Relaxed point defects in Lu6Ge4O17 (P2/c)

Each is one defect in a periodic cell, named by the atoms that it adds and removes. Nearby atoms may have rearranged, and its site needn't be the most stable one. Unless it was free, the lattice is the bulk crystal's, which may come from another functional.

One interstitial Lu atom (Ge16Lu25O68, charge +3), loosely relaxed in r2SCAN:
109
Lattice="7.0098 0 9.7957 3.8803 6.8668 -9.787 -3.8803 6.8668 9.787" pbc="T T T"
Lu 3.084 7.975 -5.63
O 2.703 5.822 -5.427
O 4.397 7.602 -3.844
O 5.066 4.972 -2.975
Ge 4.051 6.397 -2.607
O 2.343 5.965 -2.499
O 3.393 9.119 -1.419
Ge 1.651 2.482 -1.056
O 8.498 7.65 -1.078
O 4.748 6.786 -1.022
Ge 1.695 9.327 -1.013
Lu 1.065 5.754 -0.743
Lu 1.087 12.587 -0.743
O 0.796 1.046 -0.559
Lu 6.026 5.077 -0.437
O 0.884 7.903 -0.354
O 1.503 3.784 0.123
O 1.548 10.64 0.143
Lu 4.874 8.749 0.152
O 4.874 10.832 1.078
O 4.721 4.387 1.177
O 7.474 4.602 1.212
O 2.449 6.066 1.225
O 6.063 7.144 1.173
O 3.142 8.741 1.628
O 3.19 1.839 1.736
Lu 2.63 3.884 1.944
Lu 2.854 10.968 1.893
Ge 2.148 0.467 2.232
Ge 1.985 7.508 2.174
O 0.493 1.044 2.394
O -0.869 3.612 2.409
Lu 4.466 6.212 2.381
O 8.618 7.931 2.443
O 0.345 7.965 2.439
Ge 6.964 7.522 2.708
Lu 6.308 3.9 2.918
Lu 6.092 10.98 2.988
O 5.84 8.77 3.28
O 1.395 11.473 3.532
O 4.215 4.413 3.641
O 1.446 4.602 3.627
O 6.474 6.075 3.634
O 2.896 7.096 3.699
O 4.07 10.836 3.8
Ge -0.316 11.248 3.847
Ge -0.282 4.384 3.908
Lu -0.916 8.009 4.207
O -1.167 5.822 4.359
Lu 4.17 1.535 4.68
O 7.434 3.794 4.741
Lu 4.082 8.731 4.707
O 7.415 10.658 4.73
O -0.47 3.066 5.053
O -0.452 9.98 5.063
Lu 2.903 5.113 5.239
O 8.071 7.908 5.216
Lu 2.822 11.974 5.183
Lu 7.872 5.763 5.605
Ge 7.294 2.489 5.916
O 2.974 2.908 5.853
O 4.158 6.792 5.937
O 0.452 7.64 5.943
Ge 7.26 9.333 5.87
O 4.133 13.547 6.018
O 2.864 9.822 6.056
O 5.604 2.184 6.226
O 5.563 9.114 6.271
O 1.126 4.942 6.543
Lu 0.934 2.773 6.728
Lu 0.849 9.646 6.812
Ge 0.165 6.326 7.082
O 7.978 3.327 7.33
O -1.517 5.862 7.291
O 7.976 10.041 7.332
O 6.594 5.957 7.362
O 6.59 12.733 7.37
Ge 4.887 6.392 7.503
Ge 4.909 13.2 7.576
Lu 4.225 2.795 7.838
O 3.906 4.974 7.938
Lu 4.155 9.631 7.911
O 3.962 11.802 8.107
O -0.534 9.058 8.429
O 2.206 2.958 8.583
O 0.933 6.683 8.642
O 4.575 7.618 8.727
O 2.11 9.752 8.775
Lu 2.24 5.11 9.486
O 5.52 3.12 9.592
O 5.544 9.944 9.598
Lu 0.905 8.415 9.971
O 6.25 5.83 10.314
O 6.232 12.694 10.298
Lu 5.98 1.152 10.454
Lu 5.879 7.992 10.504
Ge 5.326 11.265 10.735
Ge 5.372 4.39 10.803
O -1.447 6.091 10.815
O 2.21 6.924 10.872
O 3.665 4.618 11.135
O 5.902 10.492 12.243
O 4.585 7.897 12.263
Ge 2.925 7.34 12.428
O 1.893 8.718 12.932
O 2.626 6.106 13.64
O -1.03 6.915 13.58
O 4.274 7.92 15.216
Lu 3.982 5.731 15.407

One interstitial Ge atom (Ge17Lu24O68, charge +4), loosely relaxed in r2SCAN:
109
Lattice="7.0098 0 9.7957 3.8803 6.8668 -9.787 -3.8803 6.8668 9.787" pbc="T T T"
Lu 3.033 7.971 -5.639
O 2.735 5.814 -5.416
O 4.413 7.579 -3.871
O 5.081 4.944 -2.893
Ge 4.105 6.414 -2.588
O 2.398 6.004 -2.439
O 3.431 9.138 -1.394
Ge 1.611 2.483 -1.062
O 4.891 6.851 -1.049
O 8.431 7.614 -1.049
Ge 1.745 9.341 -0.928
Lu 1.031 5.739 -0.791
Lu 1.065 12.62 -0.742
O 0.72 1.076 -0.564
Lu 5.988 5.009 -0.491
O 1.027 7.881 -0.145
O 1.467 3.8 0.112
Lu 4.898 8.755 0.188
O 1.521 10.702 0.154
O 4.945 10.858 1.095
O 4.621 4.472 1.167
O 7.433 4.656 1.2
O 2.603 6.071 1.156
O 3.07 8.932 1.419
O 5.612 6.989 1.556
O 3.169 1.872 1.788
Ge 2.027 7.622 1.911
Lu 2.902 11.072 1.87
Lu 2.481 3.847 1.961
Ge 2.125 0.479 2.249
Ge 4.215 5.995 2.216
O 0.462 1.033 2.395
O -0.79 3.602 2.436
O 8.458 7.861 2.404
O 0.422 7.897 2.484
Lu 6.315 4.029 2.942
Ge 6.842 7.477 2.925
Lu 6.115 11.041 3.035
O 3.206 7.151 3.322
O 5.907 8.877 3.387
O 4.184 4.68 3.52
O 1.392 11.483 3.483
O 1.457 4.667 3.679
O 4.069 10.844 3.796
Ge -0.311 11.238 3.819
O 6.593 6.031 3.868
Ge -0.27 4.388 3.968
Lu -0.869 7.989 4.222
O -1.183 5.812 4.382
Lu 4.229 1.413 4.703
O 7.447 3.769 4.745
Lu 4.106 8.728 4.684
O 7.418 10.691 4.811
O -0.444 3.038 5.071
O -0.407 9.975 5.05
O 8.07 7.909 5.227
Lu 2.791 11.924 5.175
Lu 2.928 5.068 5.323
Lu 7.938 5.722 5.64
O 3.039 2.887 5.795
Ge 7.313 2.481 5.926
O 4.077 6.833 5.94
Ge 7.256 9.325 5.907
O 0.49 7.598 5.957
O 2.85 9.799 6.057
O 4.09 13.476 6.061
O 5.639 2.105 6.254
O 5.554 9.082 6.29
O 1.111 4.895 6.522
Lu 0.966 2.724 6.738
Lu 0.838 9.613 6.824
Ge 0.167 6.28 7.089
O 7.96 3.377 7.336
O -1.52 5.84 7.303
O 6.594 6.009 7.354
O 7.936 9.936 7.422
O 6.57 12.734 7.39
Ge 4.876 6.409 7.471
Ge 4.882 13.156 7.617
Lu 4.259 2.77 7.845
O 3.905 4.953 7.818
Lu 4.139 9.573 7.922
O 3.973 11.741 8.164
O -0.581 9.017 8.43
O 2.246 2.955 8.594
O 0.952 6.623 8.644
O 4.576 7.565 8.764
O 2.064 9.698 8.811
Lu 2.311 5.108 9.509
O 5.495 3.118 9.625
O 5.498 9.898 9.632
Lu 0.841 8.33 9.979
O 6.294 5.819 10.349
O 6.206 12.681 10.298
Lu 5.908 1.122 10.482
Lu 5.876 7.974 10.563
Ge 5.289 11.257 10.726
O -1.408 6.184 10.765
Ge 5.41 4.384 10.852
O 2.204 6.931 10.915
O 3.716 4.665 11.194
O 5.861 10.487 12.241
O 4.599 7.885 12.304
Ge 2.912 7.406 12.458
O 1.891 8.81 12.936
O -1.017 6.873 13.562
O 2.572 6.199 13.698
O 4.346 7.937 15.274
Lu 3.968 5.77 15.435

One interstitial Ge atom (Ge17Lu24O68, charge +2), loosely relaxed in r2SCAN:
109
Lattice="7.0098 0 9.7957 3.8803 6.8668 -9.787 -3.8803 6.8668 9.787" pbc="T T T"
O 4.201 7.733 -7.367
Lu 2.953 8.087 -5.617
O 2.709 5.877 -5.377
O 4.315 7.687 -3.883
O 5.038 5.014 -3.169
Ge 4.045 6.411 -2.711
O 2.381 5.902 -2.467
O 1.088 3.212 -2.434
O 3.345 9.21 -1.351
O 4.806 6.908 -1.185
O 8.404 7.591 -1.066
Ge 1.712 2.432 -0.972
Ge 1.64 9.382 -0.984
Lu 1.015 12.569 -0.784
Lu 1.104 5.732 -0.718
O 0.815 1.01 -0.452
O 0.798 7.92 -0.52
Lu 6.245 5.544 -0.425
O 1.588 3.767 0.155
O 1.479 10.687 0.204
Lu 4.78 8.682 0.267
O 4.98 4.276 1.056
O 2.416 6.107 1.05
O 6.181 7.133 1.071
O 4.83 10.804 1.105
O 7.45 4.339 1.204
O 3.063 8.786 1.709
O 3.028 1.903 1.913
Lu 2.907 4.111 1.88
Lu 2.836 10.935 1.935
Ge 2.102 7.38 2.223
Ge 2.008 0.5 2.403
O 0.41 7.859 2.376
O -0.874 3.574 2.466
O 8.514 7.958 2.467
Ge 6.831 7.516 2.674
Lu 6.083 11.048 3.005
Lu 6.144 4.201 3.135
O 5.818 8.848 3.208
O 1.497 4.631 3.487
O 1.4 11.625 3.498
O 4.154 3.995 3.769
O 6.632 6.183 3.805
O 2.836 7.015 3.788
O 4.059 10.848 3.807
O 2.81 0.127 3.902
Ge -0.195 4.423 3.892
Ge -0.281 11.328 3.91
Lu -0.849 8.068 4.131
O -1.073 5.871 4.364
Lu 4.132 1.759 4.615
Lu 4.086 8.626 4.616
O 7.463 10.696 4.726
O 7.426 3.861 4.84
O -0.438 3.133 5.06
Lu 2.929 5.14 5.12
O -0.362 10.005 5.064
Lu 2.872 12.002 5.188
O 8.165 7.99 5.459
Lu 7.88 5.83 5.665
Ge 7.314 2.487 5.932
Ge 7.289 9.428 5.92
O 4.161 13.637 5.938
O 2.943 2.915 5.983
O 4.196 6.741 5.952
O 0.426 7.696 5.991
O 2.867 9.746 6.031
O 5.581 9.144 6.184
O 5.621 2.185 6.273
O 1.112 4.935 6.331
Lu 0.919 2.781 6.779
Lu 0.863 9.682 6.863
Ge 0.189 6.276 6.991
O -1.495 5.885 7.327
O 6.586 5.906 7.4
O 7.889 10.21 7.413
Ge 4.886 6.36 7.532
Ge 4.95 13.287 7.461
Lu 4.269 9.688 7.796
Lu 4.19 2.772 7.852
O 3.946 4.943 8.04
O 4.031 11.862 7.983
O 0.978 6.414 8.581
O -0.443 8.919 8.601
O 2.236 10.149 8.627
O 2.174 2.923 8.676
O 4.542 7.65 8.692
Lu 2.31 4.972 9.549
O 5.533 3.041 9.616
O 5.558 9.883 9.605
Lu 0.276 7.567 10.203
O 6.24 5.757 10.281
O 6.149 12.624 10.287
Ge 2.193 9.692 10.361
Lu 5.891 1.082 10.49
Lu 5.916 7.895 10.477
Ge 5.405 4.315 10.825
Ge 5.367 11.145 10.792
O -1.348 6.211 10.876
O 1.981 6.671 11.135
O 3.705 4.553 11.179
O 4.583 7.821 12.193
O 5.948 10.48 12.326
Ge 2.899 7.389 12.499
O 2.035 8.83 13.071
O 2.67 6.14 13.717
O 4.33 7.967 15.15
Lu 4.067 5.784 15.367
O 2.763 5.992 17.11

One interstitial Ge atom (Ge17Lu24O68, charge +3, atomic moments summing to 0.8 μB), loosely relaxed in r2SCAN:
109
Lattice="7.0098 0 9.7957 3.8803 6.8668 -9.787 -3.8803 6.8668 9.787" pbc="T T T"
Lu 3.041 8.001 -5.63
O 2.733 5.834 -5.414
O 4.396 7.616 -3.868
O 5.072 4.961 -3.024
Ge 4.081 6.394 -2.641
O 2.384 5.939 -2.475
O 3.398 9.137 -1.383
O 4.813 6.817 -1.084
O 8.461 7.633 -1.05
Ge 1.633 2.473 -1.048
Ge 1.702 9.334 -0.961
Lu 1.058 5.746 -0.775
Lu 1.071 12.585 -0.736
O 0.768 1.049 -0.544
Lu 6.052 5.122 -0.406
O 0.925 7.882 -0.305
O 1.484 3.789 0.122
Lu 4.858 8.705 0.206
O 1.526 10.66 0.177
O 4.891 10.83 1.089
O 4.667 4.456 1.18
O 7.483 4.588 1.237
O 6.038 7.019 1.164
O 2.539 6.057 1.264
O 3.067 8.818 1.586
O 3.188 1.852 1.755
Lu 2.87 11.002 1.9
Lu 2.519 3.849 1.97
Ge 2.147 0.465 2.24
Ge 2.026 7.535 2.174
Ge 4.293 5.978 2.279
O 0.498 1.061 2.408
O -0.882 3.604 2.436
O 8.554 7.9 2.447
O 0.361 7.891 2.456
Ge 6.887 7.448 2.703
Lu 6.306 4.011 2.948
Lu 6.118 10.984 2.999
O 5.885 8.794 3.246
O 1.411 11.472 3.534
O 1.407 4.637 3.642
O 4.144 4.557 3.551
O 2.939 7.063 3.665
O 6.623 6.062 3.758
O 4.094 10.813 3.804
Ge -0.318 4.397 3.937
Ge -0.296 11.255 3.868
Lu -0.909 8.025 4.211
O -1.196 5.839 4.37
Lu 4.177 1.494 4.706
Lu 4.143 8.684 4.671
O 7.427 3.789 4.76
O 7.413 10.673 4.774
O -0.477 3.079 5.082
O -0.437 9.984 5.08
Lu 2.841 11.929 5.182
Lu 2.869 5.152 5.253
O 8.136 7.93 5.338
Lu 7.902 5.768 5.616
O 2.993 2.935 5.818
Ge 7.289 2.489 5.932
O 0.468 7.629 5.945
Ge 7.275 9.346 5.921
O 4.14 6.791 5.964
O 2.881 9.773 6.049
O 4.107 13.529 6.044
O 5.603 2.155 6.245
O 5.57 9.095 6.281
O 1.119 4.934 6.559
Lu 0.938 2.757 6.751
Lu 0.863 9.642 6.824
Ge 0.16 6.325 7.093
O -1.524 5.871 7.302
O 7.955 3.334 7.352
O 6.596 5.959 7.37
O 7.939 10.054 7.408
O 6.577 12.753 7.383
Ge 4.887 6.383 7.517
Ge 4.892 13.192 7.599
Lu 4.219 2.786 7.851
O 3.911 4.96 7.95
Lu 4.145 9.606 7.921
O 3.96 11.78 8.122
O -0.552 9.044 8.433
O 2.204 2.932 8.611
O 0.945 6.677 8.645
O 4.577 7.597 8.753
O 2.091 9.77 8.808
Lu 2.245 5.103 9.504
O 5.506 3.1 9.613
O 5.534 9.917 9.623
Lu 0.892 8.399 9.968
O 6.276 5.808 10.328
O 6.222 12.679 10.316
Lu 5.95 1.129 10.486
Lu 5.89 7.969 10.529
Ge 5.377 4.38 10.814
O -1.435 6.122 10.796
Ge 5.338 11.238 10.762
O 2.192 6.94 10.902
O 3.678 4.647 11.147
O 4.581 7.906 12.277
O 5.927 10.478 12.268
Ge 2.907 7.387 12.451
O 1.893 8.787 12.955
O -0.997 6.884 13.564
O 2.601 6.145 13.66
O 4.293 7.934 15.243
Lu 3.965 5.758 15.418

One interstitial Ge atom (Ge17Lu24O68, charge +1, atomic moments summing to 0.6 μB), loosely relaxed in r2SCAN:
109
Lattice="7.0098 0 9.7957 3.8803 6.8668 -9.787 -3.8803 6.8668 9.787" pbc="T T T"
O 4.187 7.761 -7.332
Lu 2.925 8.052 -5.595
O 2.694 5.85 -5.378
O 4.315 7.671 -3.879
O 4.988 4.992 -3.247
Ge 4.054 6.393 -2.701
O 1.034 3.239 -2.461
O 2.376 5.917 -2.454
O 3.34 9.171 -1.407
O 4.853 6.873 -1.192
O 8.446 7.613 -1.06
Ge 1.685 2.453 -1.014
Ge 1.647 9.386 -1.011
Lu 1.04 12.58 -0.795
Lu 1.093 5.763 -0.709
O 0.819 1.03 -0.453
O 0.773 7.952 -0.518
Lu 6.277 5.51 -0.314
O 1.622 3.791 0.113
Lu 4.756 8.68 0.23
O 1.528 10.692 0.172
O 2.414 6.107 1.05
O 5.009 4.288 1.066
O 6.083 7.199 1.11
O 4.827 10.78 1.105
O 7.622 4.937 1.38
O 3.053 8.784 1.686
O 2.995 1.887 1.894
Lu 2.949 4.094 1.851
Lu 2.827 10.927 1.949
Ge 2.109 7.378 2.225
Ge 1.989 0.497 2.421
O -0.866 3.599 2.442
O 0.417 7.854 2.387
O 8.485 7.945 2.481
Ge 6.803 7.472 2.701
Lu 6.238 4.142 3.021
Lu 6.084 11.003 3.007
O 5.845 8.827 3.31
O 1.527 4.611 3.463
O 1.404 11.598 3.526
O 4.203 3.978 3.734
O 6.569 6.148 3.844
O 2.857 7.014 3.783
O 4.061 10.84 3.812
O 2.801 0.127 3.917
Ge -0.165 4.406 3.879
Ge -0.281 11.3 3.927
Lu -0.853 8.033 4.135
O -1.052 5.839 4.383
Lu 4.143 1.763 4.599
Lu 4.089 8.617 4.656
O 7.463 10.665 4.731
O 7.473 3.823 4.785
O -0.417 3.104 5.031
Lu 2.974 5.123 5.082
O -0.391 9.969 5.067
Lu 2.878 11.998 5.203
O 8.141 7.96 5.486
Lu 7.86 5.787 5.662
Ge 7.311 2.472 5.894
Ge 7.258 9.402 5.925
O 4.175 13.645 5.937
O 2.967 2.928 5.975
O 4.167 6.744 5.989
O 0.465 7.681 5.955
O 2.868 9.756 6.041
O 5.556 9.149 6.244
O 5.619 2.198 6.259
O 1.128 4.917 6.272
Lu 0.939 2.769 6.75
Ge 0.213 6.257 6.943
Lu 0.859 9.675 6.855
O -1.468 5.871 7.303
O 6.576 5.917 7.402
O 7.888 10.211 7.395
Ge 4.954 13.297 7.468
Ge 4.88 6.378 7.561
Lu 4.208 2.783 7.854
Lu 4.222 9.72 7.86
O 4.005 11.891 7.979
O 3.961 4.951 8.083
O 1.003 6.391 8.536
O -0.501 8.871 8.506
O 2.191 10.165 8.62
O 2.174 2.927 8.656
O 4.552 7.675 8.718
O 5.548 3.068 9.617
Lu 2.304 4.969 9.557
O 5.471 9.981 9.673
Lu 0.195 7.527 10.131
O 6.225 5.81 10.284
Ge 2.013 9.516 10.324
O 6.295 12.681 10.297
Lu 5.898 1.105 10.516
Lu 5.898 7.98 10.502
Ge 5.404 4.355 10.815
Ge 5.382 11.288 10.843
O -1.408 6.182 10.91
O 1.93 6.656 11.121
O 3.701 4.556 11.181
O 4.588 7.754 12.217
O 6.003 10.473 12.303
Ge 2.884 7.35 12.475
O 2.051 8.778 13.109
O 2.686 6.093 13.696
O 4.337 7.933 15.178
Lu 4.066 5.749 15.363
O 2.765 5.983 17.105

O in place of one Lu atom (Ge16Lu23O69, charge +1, atomic moments summing to 1.7 μB), loosely relaxed in r2SCAN:
108
Lattice="7.0098 0 9.7957 3.8803 6.8668 -9.787 -3.8803 6.8668 9.787" pbc="T T T"
Lu 2.924 8.082 -5.66
O 2.704 5.855 -5.445
O 4.382 7.57 -3.996
O 4.949 5.068 -3.343
Ge 4.021 6.434 -2.631
O 2.351 5.898 -2.467
O 3.296 8.673 -1.446
O 4.896 6.668 -1.135
O 8.568 7.711 -1.108
Ge 1.696 9.261 -1.113
Ge 1.633 2.466 -0.978
Lu 1.071 12.544 -0.768
Lu 1.049 5.745 -0.711
O 0.693 7.913 -0.563
O 0.794 1.012 -0.486
Lu 6.069 5.106 -0.191
O 1.651 10.591 0.051
O 1.483 3.779 0.183
Lu 4.694 8.524 0.158
O 4.922 10.736 0.887
O 2.381 6.08 1.073
O 6.014 7.029 1.108
O 4.807 3.973 1.19
O 7.494 4.663 1.432
O 3.066 1.89 1.692
O 3.127 8.742 1.681
Lu 2.872 10.935 1.839
Lu 2.772 4.06 1.949
Ge 2.092 0.485 2.194
Ge 2.112 7.387 2.22
O 0.416 0.974 2.431
O 0.439 7.892 2.41
O 8.454 7.851 2.442
O -1.019 3.595 2.583
Ge 6.765 7.383 2.668
Lu 6.127 10.925 2.947
Lu 6.04 4.092 3.049
O 5.852 8.778 3.268
O 1.422 11.481 3.48
O 1.4 4.592 3.601
O 4.105 10.844 3.703
O 6.49 6.096 3.845
O 2.841 7.015 3.791
Ge -0.282 11.285 3.873
O 4.019 3.849 3.952
Ge -0.278 4.329 4.058
Lu -0.835 8.003 4.174
O -1.114 5.828 4.434
Lu 4.15 1.649 4.558
Lu 4.102 8.647 4.64
O 7.457 3.805 4.734
O 7.411 10.661 4.713
O -0.47 9.989 5.05
Lu 2.863 11.993 5.092
O -0.556 3.026 5.175
Lu 2.799 5.252 5.162
O 8.107 7.924 5.408
Lu 7.866 5.774 5.609
Ge 7.322 2.479 5.863
Ge 7.25 9.373 5.893
O 4.117 6.787 6.018
O 0.446 7.718 5.982
O 2.887 9.85 5.985
O 4.106 13.606 5.989
O 5.592 2.225 6.139
O 2.906 2.906 6.24
O 5.545 9.134 6.248
O 1.272 5.089 6.653
Lu 0.864 9.728 6.79
O 1.846 2.68 7.085
Ge 0.192 6.389 7.128
O -1.51 5.945 7.31
O 7.938 10.156 7.337
O 6.557 12.76 7.339
O 7.816 3.217 7.413
O 6.53 5.815 7.365
Ge 4.868 13.23 7.543
Ge 4.863 6.372 7.561
Lu 4.63 2.878 7.918
Lu 4.138 9.675 7.885
O 3.924 4.944 8.12
O 3.911 11.869 8.156
O 2.312 2.674 8.367
O -0.544 9.183 8.431
O 0.871 6.833 8.715
O 4.556 7.636 8.745
O 2.119 9.847 8.692
Lu 2.202 5.312 9.511
O 5.425 9.952 9.651
O 5.597 3.086 9.775
Lu 0.906 8.658 10.039
O 6.219 12.64 10.295
O 6.231 5.818 10.36
Lu 5.943 1.054 10.547
Lu 5.923 8.008 10.517
O -1.505 6.062 10.82
Ge 5.302 11.245 10.83
Ge 5.373 4.406 10.929
O 2.183 7.036 10.898
O 3.643 4.655 11.104
O 6.029 10.453 12.246
O 4.639 7.84 12.275
Ge 2.957 7.373 12.459
O 1.973 8.751 13.013
O -1.011 6.969 13.526
O 2.662 6.075 13.606
O 4.297 7.913 15.172
Lu 4.009 5.731 15.405

O in place of one Lu atom (Ge16Lu23O69, charge +3, atomic moments summing to 1.7 μB), loosely relaxed in r2SCAN:
108
Lattice="7.0098 0 9.7957 3.8803 6.8668 -9.787 -3.8803 6.8668 9.787" pbc="T T T"
Lu 3.049 7.876 -5.592
O 2.732 5.711 -5.41
O 4.455 7.518 -3.905
O 5.043 4.953 -3.151
Ge 4.092 6.349 -2.592
O 1.091 10.157 -2.611
O 2.386 5.933 -2.453
O 4.492 9.613 -2.142
O 5.656 9.447 -1.497
O 3.486 8.961 -1.316
O 8.448 7.749 -1.093
Ge 1.634 9.436 -1.116
Ge 1.666 2.541 -0.999
O 4.756 6.694 -0.993
Lu 1.089 5.781 -0.713
Lu 1.039 12.706 -0.714
O 0.879 7.984 -0.553
O 0.766 1.125 -0.501
Lu 6.029 5.061 -0.197
O 1.671 10.728 0.025
O 1.482 3.82 0.195
Lu 4.854 8.447 0.53
O 4.925 10.725 0.908
O 2.376 6.093 1.11
O 6.211 6.894 1.122
O 4.769 4.027 1.324
O 7.52 4.495 1.386
O 3.047 8.775 1.638
O 3.088 1.924 1.83
Lu 2.887 10.983 1.869
Lu 2.696 4.083 1.975
Ge 2.09 7.402 2.243
Ge 2.102 0.506 2.253
O 0.427 1.01 2.434
O 0.411 7.859 2.421
O -0.915 10.43 2.373
O 8.537 7.865 2.52
Ge 6.874 7.336 2.706
Lu 6.138 10.95 2.905
Lu 6.182 4.073 3.026
O 5.781 8.726 2.997
O 1.45 11.419 3.526
O 1.359 4.633 3.652
O 4.135 10.813 3.725
O 2.844 7.066 3.804
Ge -0.354 4.29 3.861
O 6.541 6.072 3.883
Ge -0.255 11.159 3.858
O 4.003 3.829 4.204
Lu -0.835 7.892 4.201
O -1.204 5.731 4.376
Lu 4.28 1.454 4.553
Lu 4.151 8.645 4.643
O 7.432 10.594 4.633
O 7.482 3.729 4.737
O -0.643 2.998 5.038
O -0.387 9.865 5.045
Lu 2.87 11.937 5.14
Lu 2.577 5.431 5.329
O 8.159 7.842 5.389
O 3.323 3.295 5.458
Lu 7.901 5.676 5.668
Ge 7.31 9.302 5.82
Ge 7.364 2.43 5.907
O 0.556 7.526 5.98
O 2.934 9.798 6.01
O 4.092 13.566 6.045
O 4.1 6.806 6.054
O 5.658 2.119 6.221
O 5.617 9.114 6.234
Lu 0.915 9.61 6.823
O 1.309 5.059 7.041
O 7.982 3.3 7.337
O -1.564 5.91 7.321
Ge 0.13 6.362 7.259
O 6.556 5.863 7.382
O 6.533 12.76 7.386
Ge 4.878 6.366 7.583
Ge 4.845 13.232 7.62
Lu 4.351 2.834 7.738
Lu 4.176 9.668 7.897
O 3.9 4.948 8.111
O 3.907 11.855 8.217
O -0.504 9.228 8.483
O 0.718 6.88 8.847
O 4.605 7.657 8.753
O 2.155 9.79 8.752
O 5.481 3.145 9.542
Lu 2.131 5.328 9.457
O 5.599 10.005 9.569
Lu 0.913 8.677 10.143
O 6.233 5.884 10.27
O 6.166 12.752 10.314
Lu 5.92 1.212 10.54
Lu 5.952 8.059 10.525
Ge 5.33 4.456 10.721
Ge 5.353 11.268 10.776
O -1.516 6.108 10.856
O 2.207 7.024 10.876
O 3.625 4.678 11.051
O 6.07 3.61 12.113
O 4.674 7.825 12.266
Ge 2.994 7.353 12.424
O 2.002 8.757 12.93
O 2.613 6.104 13.616
O -1.004 6.89 13.556
O 4.328 7.851 15.216
Lu 3.962 5.674 15.426

O in place of one Lu atom (Ge16Lu23O69, charge -1), loosely relaxed in r2SCAN:
108
Lattice="7.0098 0 9.7957 3.8803 6.8668 -9.787 -3.8803 6.8668 9.787" pbc="T T T"
Lu 3.016 7.933 -5.617
O 2.736 5.758 -5.357
O 4.341 7.566 -3.842
O 5.024 4.871 -2.998
Ge 4.061 6.32 -2.625
O 2.361 5.892 -2.457
O 3.344 9.178 -1.388
Ge 1.662 2.47 -1.071
O 4.807 6.893 -1.124
O 8.421 7.594 -1.053
Ge 1.65 9.388 -0.999
Lu 1.074 5.728 -0.713
O 0.715 1.095 -0.514
O 0.811 7.935 -0.493
Lu 6.17 5.496 -0.16
O 1.594 3.77 0.119
Lu 4.76 8.719 0.24
O 1.521 10.708 0.16
O 2.367 6.132 1.041
O 4.921 4.426 1.095
O 6.15 7.262 1.104
O 4.852 10.835 1.147
O 7.608 4.798 1.377
O 3.05 8.824 1.675
Lu 2.952 4.1 1.842
Lu 2.817 11.013 1.956
Ge 2.123 7.403 2.221
Ge 2.093 0.511 2.349
O 0.365 0.889 2.42
O 2.99 2.019 2.357
O 0.433 7.86 2.448
O 8.522 7.877 2.51
O -0.946 10.463 2.466
Ge 6.83 7.453 2.73
Lu 6.116 4.103 2.915
Lu 6.068 10.965 3.002
O 5.862 8.8 3.341
O 1.432 4.709 3.446
O 1.427 11.372 3.643
O 4.156 4.04 3.789
O 6.561 6.102 3.814
O 2.886 7.04 3.772
Ge -0.242 4.379 3.858
O 4.078 10.803 3.863
O 2.801 13.67 3.873
Ge -0.283 11.18 3.952
Lu -0.856 7.942 4.199
O -1.204 5.775 4.338
Lu 4.025 1.739 4.466
O 7.457 3.798 4.705
Lu 4.089 8.626 4.692
O 7.389 10.685 4.751
O -0.409 3.02 4.967
Lu 2.876 5.14 5.088
O -0.432 9.884 5.129
Lu 2.85 11.93 5.267
O 8.146 7.92 5.393
Lu 7.862 5.728 5.618
Ge 7.227 2.5 5.865
O 2.886 2.868 5.938
Ge 7.276 9.354 5.894
O 4.13 6.739 5.994
O 0.481 7.549 5.951
O 4.132 13.546 6.014
O 5.524 2.22 6.152
O 2.911 9.731 6.167
O 1.035 4.874 6.298
O 5.583 9.083 6.265
Lu 0.894 2.737 6.736
Lu 0.846 9.491 6.915
Ge 0.115 6.203 7.049
O -1.616 5.848 7.173
O 7.841 3.282 7.352
O 6.586 5.849 7.352
O 7.925 10.124 7.357
O 6.564 12.737 7.376
Ge 4.901 6.322 7.527
Ge 4.867 13.17 7.568
Lu 4.149 2.74 7.803
Lu 4.266 9.591 7.929
O 3.905 4.939 8.032
O 3.888 11.77 8.13
O -0.605 8.949 8.301
O 2.131 2.962 8.638
O 0.699 6.265 8.672
O 4.768 7.612 8.705
O 2.283 9.029 8.804
Lu -2.722 5.827 9.052
Lu 2.173 5.063 9.465
O 5.356 3.077 9.653
O 5.505 9.943 9.693
O 1.887 8.637 10.122
O 6.23 5.794 10.302
O 6.268 12.689 10.254
Lu 5.905 1.128 10.518
Lu 5.969 7.974 10.533
O 2.494 7.23 10.58
Ge 5.293 4.403 10.81
Ge 5.4 11.284 10.824
O -1.511 6.147 10.909
O 3.61 4.786 11.164
O 6.022 3.601 12.216
O 4.673 7.881 12.272
Ge 2.964 7.488 12.358
O 2.004 8.805 12.984
O 2.611 6.15 13.454
O 4.254 7.943 15.168
Lu 3.906 5.795 15.351
